Relaxed point defects in HfTi2N2 (Immm)

Each is one defect in a periodic cell, named by the atoms that it adds and removes. Nearby atoms may have rearranged, and its site needn't be the most stable one. Unless it was free, the lattice is the bulk crystal's, which may come from another functional.

One interstitial Cl atom (ClHf15N30Ti30), relaxed in r2SCAN with the lattice free:
76
Lattice="0 0 9.6685 -7.8054 -6.1819 -4.8343 7.8054 -6.1819 4.8343" pbc="T T T"
N -6.253 -6.19 -3.257
Ti -4.679 -6.212 -1.862
Ti -7.797 -6.177 -1.839
N -4.676 -8.245 -1.611
N -4.651 -4.134 -1.594
Hf -3.113 -8.245 -0.004
Hf -3.113 -4.594 -0.004
N -4.676 -8.245 1.603
N -1.551 -8.245 1.603
N 1.553 -8.245 1.576
N -4.651 -4.134 1.586
N -1.575 -4.134 1.586
N 1.552 -4.119 1.577
Ti 1.571 -10.314 1.83
Ti -7.797 -6.177 1.83
Ti 1.571 -6.177 1.83
Ti 1.56 -2.063 1.81
Ti -1.548 -10.278 1.853
Ti -4.679 -6.212 1.853
Ti -1.548 -6.212 1.853
Ti -1.518 -2.063 1.899
Ti 3.097 -8.245 2.927
Ti -3.113 -8.245 3.027
Ti 0.019 -8.245 3.016
Ti -3.113 -4.15 3.008
Ti 0.008 -4.132 2.996
Ti 3.127 -4.096 2.972
N 0.027 -10.301 3.249
N -6.253 -6.19 3.249
N 0.027 -6.19 3.249
N 3.154 -6.175 3.24
N 0.026 -2.063 3.25
N -3.113 -6.198 3.258
Hf 1.583 -10.397 4.83
Hf -1.539 -10.302 4.83
Cl 4.692 -8.245 4.83
Hf -4.688 -6.188 4.83
Hf -1.539 -6.188 4.83
Hf 1.583 -6.094 4.83
Hf 4.692 -5.715 4.83
Hf -1.555 -2.063 4.83
Hf 1.565 -2.063 4.83
N 0.027 -10.301 6.411
N -3.113 -6.198 6.402
N 0.027 -6.19 6.411
N 3.154 -6.175 6.42
N 6.23 -6.175 6.42
N 0.026 -2.063 6.411
Ti -3.113 -8.245 6.633
Ti 0.019 -8.245 6.644
Ti 3.097 -8.245 6.733
Ti -3.113 -4.15 6.652
Ti 0.008 -4.132 6.665
Ti 3.127 -4.096 6.688
Ti -1.548 -10.278 7.807
Ti 1.571 -10.314 7.83
Ti -1.548 -6.212 7.807
Ti 1.571 -6.177 7.83
Ti 4.692 -6.159 7.842
Ti -1.518 -2.063 7.762
Ti 1.56 -2.063 7.85
N -1.551 -8.245 8.058
N 1.553 -8.245 8.084
N 4.692 -8.245 8.067
N -1.575 -4.134 8.074
N 1.552 -4.119 8.083
N 4.692 -4.111 8.092
Hf -0.004 -12.276 9.664
Hf 0.014 -8.245 9.664
Hf 3.133 -8.245 9.664
Hf -0.004 -4.215 9.664
Hf 3.118 -4.12 9.664
N 4.692 -4.111 11.236
N 4.692 -8.245 11.261
Ti 4.692 -6.159 11.487
N 6.23 -6.175 12.909
